Relaxed point defects in Cu2ZnSnSe4 (I-4)

Each is one defect in a periodic cell, named by the atoms that it adds and removes. Nearby atoms may have rearranged, and its site needn't be the most stable one. Unless it was free, the lattice is the bulk crystal's, which may come from another functional.

Zn in place of one Se atom (Cu12Se23Sn6Zn7, charge -2), loosely relaxed in r2SCAN+rVV10:
48
Lattice="2.8357 -8.5072 -5.6639 2.8357 8.5072 -5.6639 8.5072 -2.8357 5.6639" pbc="T T T"
Cu 5.871 -2.694 -8.603
Cu 5.66 2.783 -8.152
Se 4.44 -4.013 -7.238
Se 7.109 -1.517 -6.946
Se 4.282 1.42 -6.856
Zn 5.635 -5.715 -5.853
Cu 2.923 -2.987 -5.674
Cu 8.495 -2.899 -5.558
Zn 5.696 -0.145 -5.569
Zn 11.38 -0.099 -5.65
Zn 3.729 -6.689 -4.865
Se 4.225 4.324 -4.366
Se 7.131 -4.411 -4.29
Se 12.904 -4.206 -4.32
Se 7.237 1.355 -4.349
Se 4.095 -1.431 -4.244
Se 9.834 -1.404 -4.23
Sn 5.741 2.848 -2.885
Cu 8.16 5.848 -2.943
Sn 5.215 -8.031 -2.827
Cu 8.496 -5.694 -2.762
Sn 5.676 -2.877 -2.812
Cu 2.796 0.037 -2.818
Cu 8.533 0.05 -2.796
Sn 11.323 -2.883 -2.735
Se 9.755 -9.996 -1.599
Se 1.422 -1.293 -1.39
Se 7.118 -1.284 -1.366
Se 4.278 1.338 -1.445
Se 9.912 1.415 -1.393
Se 7.187 -7.046 -1.277
Se 7.127 4.39 -1.348
Se 9.855 -4.41 -1.236
Se 4.215 -4.304 -1.243
Cu 11.079 5.576 -0.345
Cu 5.791 -5.643 0.031
Zn 8.408 -2.822 0.047
Zn 2.834 -2.652 0.025
Cu 5.657 0.009 0.048
Cu 11.301 0.07 -0.004
Zn 8.564 2.864 -0.048
Se 10.516 -7.746 1.158
Se 10.009 -1.443 1.334
Se 7.006 1.54 1.342
Se 6.806 -3.986 1.407
Se 4.058 -1.134 1.435
Sn 8.605 -5.706 2.476
Sn 8.539 0.078 2.798

Zn in place of one Sn atom (Cu12Se24Sn5Zn7, charge -2), relaxed in r2SCAN+rVV10:
48
Lattice="2.8357 -8.5072 -5.6639 2.8357 8.5072 -5.6639 8.5072 -2.8357 5.6639" pbc="T T T"
Cu 5.713 -2.883 -8.512
Sn 8.514 -0.03 -8.499
Cu 5.675 2.824 -8.474
Se 4.317 -4.163 -7.011
Se 7.025 -1.511 -7.021
Se 4.299 1.512 -6.997
Zn 5.734 -5.749 -5.734
Cu 8.544 -2.856 -5.707
Cu 2.843 -2.834 -5.667
Zn 11.338 -0.01 -5.672
Cu 2.844 8.49 -5.665
Zn 5.752 0.054 -5.607
Cu 8.489 2.795 -5.621
Cu 2.867 2.882 -5.624
Zn 5.606 5.612 -5.593
Se 4.17 -7.039 -4.302
Se 7.182 -4.303 -4.334
Se 12.86 -4.345 -4.318
Se 4.164 -1.356 -4.314
Se 9.82 -1.368 -4.3
Se 7.128 1.425 -4.234
Se 4.229 4.234 -4.227
Cu 8.51 -5.678 -2.854
Sn 11.379 -2.833 -2.862
Sn 5.662 -2.853 -2.844
Cu 2.862 0.027 -2.807
Cu 8.469 0.024 -2.846
Zn 5.683 2.828 -2.845
Sn 11.327 2.823 -2.804
Cu 8.455 5.63 -2.801
Se 9.869 -10.036 -1.373
Se 7.145 -6.99 -1.367
Se 9.88 -4.341 -1.383
Se 1.494 -1.331 -1.365
Se 7.131 -1.333 -1.363
Se 4.272 1.387 -1.447
Se 7.066 4.274 -1.43
Se 4.204 -4.354 -1.338
Se 9.857 1.304 -1.35
Zn 8.448 2.891 -0.076
Zn 8.507 -2.835 -0.007
Cu 5.626 0.024 -0.043
Se 4.359 -1.481 1.341
Se 10.024 -1.469 1.348
Se 6.995 1.452 1.337
Se 10.018 -7.144 1.361
Se 6.998 -4.208 1.362
Sn 8.515 0.009 2.828

Sn in place of one Cu atom (Cu11Se24Sn7Zn6, charge +3), loosely relaxed in r2SCAN+rVV10:
48
Lattice="2.8357 -8.5072 -5.6639 2.8357 8.5072 -5.6639 8.5072 -2.8357 5.6639" pbc="T T T"
Cu 5.656 -2.856 -8.501
Sn 5.68 2.822 -8.488
Sn 8.59 -0.112 -8.409
Se 4.286 -4.143 -7.032
Se 7.007 -1.553 -7.024
Se 4.186 1.424 -6.933
Zn 5.743 -5.584 -5.769
Cu 2.858 -2.798 -5.692
Cu 8.507 -2.84 -5.672
Zn 11.292 -0.098 -5.735
Zn 5.749 -0.051 -5.601
Cu 8.546 2.807 -5.622
Zn 5.594 5.727 -5.581
Se 4.257 -7.139 -4.402
Se 7.228 -4.34 -4.315
Se 12.874 -4.336 -4.331
Se 4.139 -1.354 -4.305
Se 9.788 -1.355 -4.303
Se 7.196 1.372 -4.297
Se 4.153 4.294 -4.29
Sn 11.256 -2.94 -2.937
Sn 5.786 -2.751 -2.933
Cu 8.523 -5.704 -2.823
Cu 2.846 0.021 -2.826
Cu 8.486 0.002 -2.815
Sn 5.682 2.838 -2.815
Cu 8.487 5.664 -2.83
Sn 11.233 2.909 -2.738
Se 9.878 -10.036 -1.389
Se 1.494 -1.305 -1.371
Se 4.201 1.316 -1.364
Se 7.146 4.361 -1.356
Se 7.153 -6.982 -1.348
Se 9.842 -4.364 -1.346
Se 4.312 -4.247 -1.277
Se 7.14 -1.294 -1.331
Se 9.843 1.298 -1.345
Zn 8.515 -2.813 -0.006
Cu 5.678 0.027 -0.004
Cu 11.304 0.037 0.04
Zn 8.479 2.832 -0.006
Cu 11.312 5.64 -0.041
Se 9.931 -7.05 1.281
Se 6.983 -4.173 1.347
Se 4.386 -1.468 1.332
Se 10.029 -1.485 1.356
Se 6.985 1.47 1.354
Sn 8.509 0.007 2.806

Sn in place of one Cu atom (Cu11Se24Sn7Zn6, charge +1), loosely relaxed in r2SCAN+rVV10:
48
Lattice="2.8357 -8.5072 -5.6639 2.8357 8.5072 -5.6639 8.5072 -2.8357 5.6639" pbc="T T T"
Sn 5.455 2.661 -8.628
Cu 5.663 -2.862 -8.502
Sn 8.59 -0.097 -8.495
Se 4.317 -4.167 -7.02
Se 7.039 -1.548 -7.049
Se 4.008 1.234 -6.657
Zn 5.831 -5.6 -5.775
Cu 8.541 -2.812 -5.67
Cu 2.966 -2.71 -5.738
Zn 11.27 0.013 -5.693
Zn 5.758 -0.1 -5.591
Se 4.464 -7.221 -4.537
Se 7.246 -4.296 -4.31
Se 12.859 -4.313 -4.293
Se 9.829 -1.344 -4.292
Se 7.234 1.356 -4.332
Se 4.183 4.321 -4.303
Se 4.192 -1.375 -4.233
Sn 5.723 2.83 -2.868
Cu 8.499 -5.714 -2.842
Sn 11.267 -2.906 -2.84
Sn 5.739 -2.838 -2.834
Cu 2.836 0.027 -2.822
Cu 8.499 -0.002 -2.82
Sn 11.237 2.935 -2.813
Cu 8.502 5.691 -2.768
Se 7.103 -6.993 -1.397
Se 9.817 -4.384 -1.373
Se 1.467 -1.316 -1.388
Se 4.272 1.316 -1.41
Se 9.849 1.34 -1.366
Se 9.851 -10.009 -1.292
Se 4.251 -4.304 -1.305
Se 7.171 -1.315 -1.344
Se 7.148 4.346 -1.348
Cu 5.718 -5.675 0.015
Zn 2.812 -2.787 0.013
Zn 8.525 -2.83 0.012
Cu 5.692 -0.007 -0.009
Zn 8.492 2.835 0.02
Cu 11.329 5.63 -0.002
Cu 11.239 0.117 0.09
Se 9.802 -6.804 1.11
Se 4.412 -1.51 1.338
Se 6.937 -4.124 1.358
Se 9.986 -1.453 1.408
Se 6.989 1.455 1.364
Sn 8.469 -0.008 2.868

Sn in place of one Zn atom (Cu12Se24Sn7Zn5, charge +2), loosely relaxed in r2SCAN+rVV10:
48
Lattice="2.8357 -8.5072 -5.6639 2.8357 8.5072 -5.6639 8.5072 -2.8357 5.6639" pbc="T T T"
Cu 5.629 -2.858 -8.532
Se 7.106 -1.597 -7.127
Se 4.226 1.577 -7.101
Se 4.304 -4.154 -7.023
Zn 5.654 -5.669 -5.675
Sn 5.665 -0.024 -5.659
Cu 8.526 -2.856 -5.642
Se 4.147 -7.041 -4.321
Se 7.195 -4.328 -4.319
Se 12.867 -4.305 -4.342
Se 9.818 -1.345 -4.321
Se 4.158 4.312 -4.32
Se 4.065 -1.442 -4.198
Se 7.262 1.436 -4.223
Sn 5.754 -8.45 -2.913
Cu 2.858 -5.669 -2.854
Sn 11.269 -2.916 -2.905
Cu 8.509 -5.683 -2.824
Sn 5.738 -2.915 -2.764
Cu 2.792 0.038 -2.787
Cu 8.529 -0.032 -2.796
Sn 5.614 2.898 -2.752
Se 9.882 -10.022 -1.37
Se 1.465 -1.33 -1.356
Se 9.872 1.323 -1.362
Se 7.164 4.374 -1.35
Se 7.151 -6.988 -1.344
Se 4.178 -4.373 -1.341
Se 9.853 -4.364 -1.341
Se 7.141 -1.312 -1.341
Se 4.197 1.308 -1.336
Zn 8.528 -8.52 -0.024
Cu 11.327 -5.696 -0.006
Cu 5.701 -5.648 -0.012
Zn 2.842 -2.822 -0.007
Zn 8.509 -2.827 0.009
Cu 5.681 0 0.013
Cu 11.318 0.022 0.025
Zn 8.499 2.822 -0.001
Se 4.376 -1.491 1.341
Se 10.016 -7.154 1.355
Se 6.995 -4.195 1.365
Se 10.02 -1.468 1.359
Se 6.989 1.473 1.36
Sn 8.507 -5.671 2.824
Cu 5.687 -2.833 2.838
Sn 8.5 0.008 2.826
Cu 8.513 -2.831 5.642

Zn in place of one Cu atom (Cu31Se64Sn16Zn17, charge +1), relaxed in r2SCAN+rVV10:
128
Lattice="0 -11.343 -11.3277 -11.343 0 -11.3277 11.343 0 -11.3277" pbc="T T T"
Se -1.359 -9.816 -29.662
Zn 0 -11.34 -28.3
Se -4.149 -9.986 -26.96
Se 1.521 -9.979 -26.955
Se -1.518 -7.027 -26.955
Sn -0.004 -8.508 -25.489
Sn 5.664 -8.51 -25.49
Cu -2.843 -5.681 -25.485
Cu 2.835 -5.68 -25.488
Se -7.13 -10.018 -24.015
Se -1.469 -10.022 -24.01
Se 4.197 -10.019 -24.009
Se -4.208 -6.996 -24.008
Se 1.467 -6.995 -24.012
Se -1.472 -4.365 -24.003
Cu -5.658 -11.337 -22.658
Cu 0.001 -11.341 -22.655
Zn -2.835 -8.509 -22.659
Zn 2.832 -8.506 -22.653
Cu 0.003 -5.681 -22.651
Zn 8.483 -8.474 -22.626
Zn 2.862 -2.869 -22.622
Se -4.351 -9.865 -21.293
Se 1.314 -9.866 -21.295
Se 6.97 -9.863 -21.303
Se -9.989 -9.844 -21.259
Se -1.314 -7.152 -21.297
Se -6.985 -7.147 -21.291
Se 4.352 -7.141 -21.297
Se -4.355 -4.194 -21.288
Se 1.321 -4.207 -21.291
Se -1.351 -1.497 -21.258
Sn 2.836 -11.341 -19.832
Sn 8.48 -11.295 -19.797
Cu -5.665 -8.509 -19.822
Cu 0.001 -8.51 -19.824
Cu 5.663 -8.502 -19.823
Cu 11.323 -8.488 -19.814
Sn -2.832 -5.679 -19.832
Sn 2.842 -5.678 -19.816
Sn 8.502 -5.667 -19.818
Cu 0.024 -2.855 -19.809
Sn 2.866 -0.047 -19.796
Se -7.043 -9.823 -18.35
Se -1.371 -9.827 -18.353
Se 4.305 -9.831 -18.35
Se -4.3 -1.517 -18.351
Se -9.972 -7.182 -18.35
Se -4.304 -7.184 -18.345
Se 1.364 -7.187 -18.346
Se 7.037 -7.186 -18.347
Se -7.041 -4.157 -18.345
Se -1.372 -4.158 -18.349
Se 4.305 -4.155 -18.346
Se 1.359 -1.522 -18.332
Zn 5.669 -11.341 -16.991
Cu -8.509 -8.505 -16.989
Cu -2.834 -8.506 -16.993
Cu 2.842 -8.505 -16.997
Cu 8.505 -8.5 -16.983
Zn -5.671 -5.67 -16.994
Zn 0.003 -5.667 -16.994
Zn 5.672 -5.67 -16.991
Cu -2.832 -2.833 -16.989
Cu 2.841 -2.839 -16.982
Se -4.152 -9.977 -15.63
Se 1.531 -9.996 -15.645
Se -7.19 -7.031 -15.634
Se -1.523 -7.033 -15.627
Se 4.151 -7.03 -15.63
Se -9.817 -4.309 -15.628
Se -4.15 -4.309 -15.636
Se 1.52 -4.313 -15.629
Se 7.195 -4.312 -15.631
Se -7.188 -1.365 -15.628
Se -1.52 -1.36 -15.626
Se 4.153 -1.354 -15.63
Cu 2.849 -11.331 -14.166
Sn 0.049 -8.481 -14.199
Sn 5.678 -8.503 -14.174
Cu -2.835 -5.666 -14.162
Cu 2.844 -5.666 -14.158
Sn 11.295 -2.865 -14.199
Sn -5.662 -2.834 -14.162
Sn 0.006 -2.835 -14.163
Sn 5.668 -2.842 -14.174
Cu -2.834 0 -14.157
Cu 2.834 -0.001 -14.158
Cu 8.49 -0.021 -14.169
Se -1.493 -9.98 -12.718
Se -4.204 -6.99 -12.691
Se 1.469 -6.976 -12.677
Se -7.14 -4.351 -12.69
Se -1.469 -4.344 -12.688
Se 4.207 -4.346 -12.682
Se -9.852 -1.365 -12.716
Se -4.199 -1.321 -12.682
Se 1.468 -1.318 -12.683
Se 7.129 -1.324 -12.685
Zn 2.868 -8.482 -11.362
Zn 8.478 -2.857 -11.358
Zn 0 -11.341 -11.329
Cu -5.67 -5.67 -11.329
Cu -0.001 -5.656 -11.327
Cu 5.673 -5.669 -11.325
Zn -2.831 -2.834 -11.326
Zn 2.837 -2.831 -11.332
Cu 5.66 -0.001 -11.331
Se -1.319 -7.134 -9.968
Se -4.35 -4.199 -9.969
Se 1.316 -4.189 -9.969
Se -6.968 -1.478 -9.976
Se -1.313 -1.475 -9.969
Se 4.354 -1.476 -9.967
Sn 2.835 -5.665 -8.506
Cu -5.663 -2.845 -8.495
Cu -0.001 -2.836 -8.498
Cu 5.665 -2.837 -8.494
Sn -2.834 -0.004 -8.504
Se -1.366 -4.154 -7.019
Se -4.307 -1.511 -7.023
Se 1.37 -1.515 -7.025
Zn -0.002 -5.673 -5.666
Cu -2.841 -2.836 -5.67
Cu 2.836 -2.833 -5.665
Zn -5.668 0.001 -5.664
Zn 0 0.001 -5.689
Se -1.529 -1.348 -4.317

Cu in place of one Zn atom (Cu33Se64Sn16Zn15, charge -1), relaxed in r2SCAN+rVV10:
128
Lattice="0 -11.343 -11.3277 -11.343 0 -11.3277 11.343 0 -11.3277" pbc="T T T"
Sn -2.803 -11.304 -31.124
Cu -0.023 -8.528 -31.134
Se -1.328 -9.855 -29.635
Zn 5.657 -11.341 -28.324
Cu -2.815 -8.522 -28.339
Cu 2.826 -8.526 -28.297
Zn -0.005 -5.69 -28.316
Se -4.139 -9.985 -26.961
Se 1.5 -10.021 -27.001
Se -1.51 -7.048 -26.948
Cu 2.82 -11.327 -25.505
Sn 0.046 -8.543 -25.521
Sn 5.667 -8.51 -25.489
Cu -2.828 -5.685 -25.487
Cu 2.834 -5.683 -25.487
Se -7.142 -10.021 -24.011
Se -1.464 -10.018 -24.027
Se 4.2 -10.026 -24.015
Se -4.207 -7 -24.014
Se 1.463 -6.992 -24.007
Se -1.472 -4.349 -24.009
Cu -5.668 -11.341 -22.658
Zn -2.826 -8.515 -22.671
Zn 2.835 -8.502 -22.666
Cu -0.001 -5.67 -22.653
Zn -8.512 -8.519 -22.644
Zn 8.502 -8.51 -22.648
Zn -2.829 -2.829 -22.644
Cu 0.001 -0.001 -22.636
Se -10.018 -9.874 -21.278
Se -4.351 -9.866 -21.298
Se 1.318 -9.872 -21.302
Se 6.989 -9.878 -21.298
Se -1.316 -7.152 -21.298
Se 4.358 -7.153 -21.293
Se -6.989 -7.147 -21.296
Se -4.351 -4.202 -21.294
Se 1.314 -4.194 -21.292
Se -1.323 -1.474 -21.28
Cu -5.68 -8.519 -19.824
Cu 0.003 -8.513 -19.827
Cu 5.679 -8.514 -19.824
Sn -2.828 -5.676 -19.824
Sn 2.839 -5.67 -19.834
Sn 8.505 -5.681 -19.833
Cu -5.664 -2.834 -19.825
Cu 0.025 -2.825 -19.804
Cu 5.662 -2.838 -19.823
Sn 2.804 -0.047 -19.796
Se -7.051 -9.839 -18.356
Se -1.37 -9.835 -18.352
Se -4.308 -7.19 -18.351
Se 1.366 -7.181 -18.352
Se -7.036 -4.159 -18.35
Se -4.293 -1.509 -18.357
Se 4.306 -9.832 -18.346
Se -9.975 -7.198 -18.344
Se 7.042 -7.189 -18.345
Se -1.369 -4.151 -18.345
Se 4.296 -4.157 -18.344
Se 1.324 -1.489 -18.306
Cu -2.838 -8.509 -16.991
Cu 2.837 -8.504 -16.992
Zn -5.671 -5.674 -16.991
Zn 0.006 -5.659 -16.989
Zn 5.671 -5.672 -16.999
Cu -8.503 -2.836 -16.991
Cu -2.823 -2.821 -16.973
Cu 2.813 -2.821 -17.012
Cu 8.508 -2.841 -16.992
Zn -5.654 -0.006 -16.996
Cu -0.002 0.001 -16.984
Se -1.499 -1.328 -15.672
Se -4.157 -9.987 -15.63
Se 1.519 -9.984 -15.63
Se -7.189 -7.035 -15.633
Se -1.518 -7.032 -15.632
Se 4.149 -7.026 -15.63
Se -9.823 -4.316 -15.634
Se -4.151 -4.314 -15.635
Se 1.512 -4.301 -15.622
Se 7.196 -4.322 -15.631
Se -7.183 -1.361 -15.628
Se 4.142 -1.362 -15.633
Sn -0.004 -8.51 -14.161
Sn 5.672 -8.516 -14.174
Cu -2.835 -5.671 -14.16
Cu 2.828 -5.667 -14.16
Sn -11.337 -2.842 -14.161
Sn -5.665 -2.842 -14.161
Sn -0.045 -2.81 -14.194
Sn 5.673 -2.835 -14.174
Cu -8.507 -0.007 -14.157
Cu -2.82 -0.029 -14.175
Cu 8.507 -0.003 -14.157
Se -1.467 -10.024 -12.678
Se -4.202 -6.996 -12.687
Se 1.471 -6.999 -12.681
Se -7.143 -4.352 -12.687
Se -1.465 -4.356 -12.68
Se 4.206 -4.348 -12.686
Se -9.877 -1.324 -12.677
Se -4.202 -1.323 -12.685
Se 1.463 -1.332 -12.7
Se 7.14 -1.327 -12.683
Cu -5.671 -5.673 -11.328
Cu 0.003 -5.675 -11.325
Cu 5.673 -5.673 -11.328
Zn -8.501 -2.836 -11.321
Zn -2.835 -2.846 -11.337
Zn 2.827 -2.834 -11.343
Cu 0.002 -0.002 -11.346
Cu 5.67 -0.004 -11.331
Se -1.312 -7.153 -9.965
Se -4.357 -4.196 -9.962
Se 1.319 -4.197 -9.968
Se -6.987 -1.469 -9.971
Se -1.315 -1.478 -9.976
Se 4.353 -1.482 -9.972
Sn 2.831 -5.677 -8.496
Cu -0.002 -2.84 -8.499
Sn -2.837 -0.01 -8.507
Sn 2.84 0.001 -8.506
Se -1.367 -4.168 -7.023
Se -4.307 -1.516 -7.019
Se 1.369 -1.513 -7.024
Zn 0.001 -0.002 -5.666
Se -1.516 -1.365 -4.3
